Relaxed crystal structures

AsTeS2 (P1), relaxed in r2SCAN+D4:
{"group": "P1", "cell": {"a": 4.776, "b": 5.571, "c": 9.351, "alpha": 79.75, "beta": 97.43, "gamma": 84.4}, "sites": [["As", "1a", 0, 0, 0], ["As", "1a", 0.5263, 0.5772, 0.9064], ["Te", "1a", 0.1116, 0.1039, 0.3713], ["Te", "1a", 0.4036, 0.657, 0.5019], ["S", "1a", 0.1772, 0.5731, 0.7172], ["S", "1a", 0.2192, 0.6071, 0.0713], ["S", "1a", 0.613, 0.9704, 0.8375], ["S", "1a", 0.7613, -0.0158, 0.1961]]}
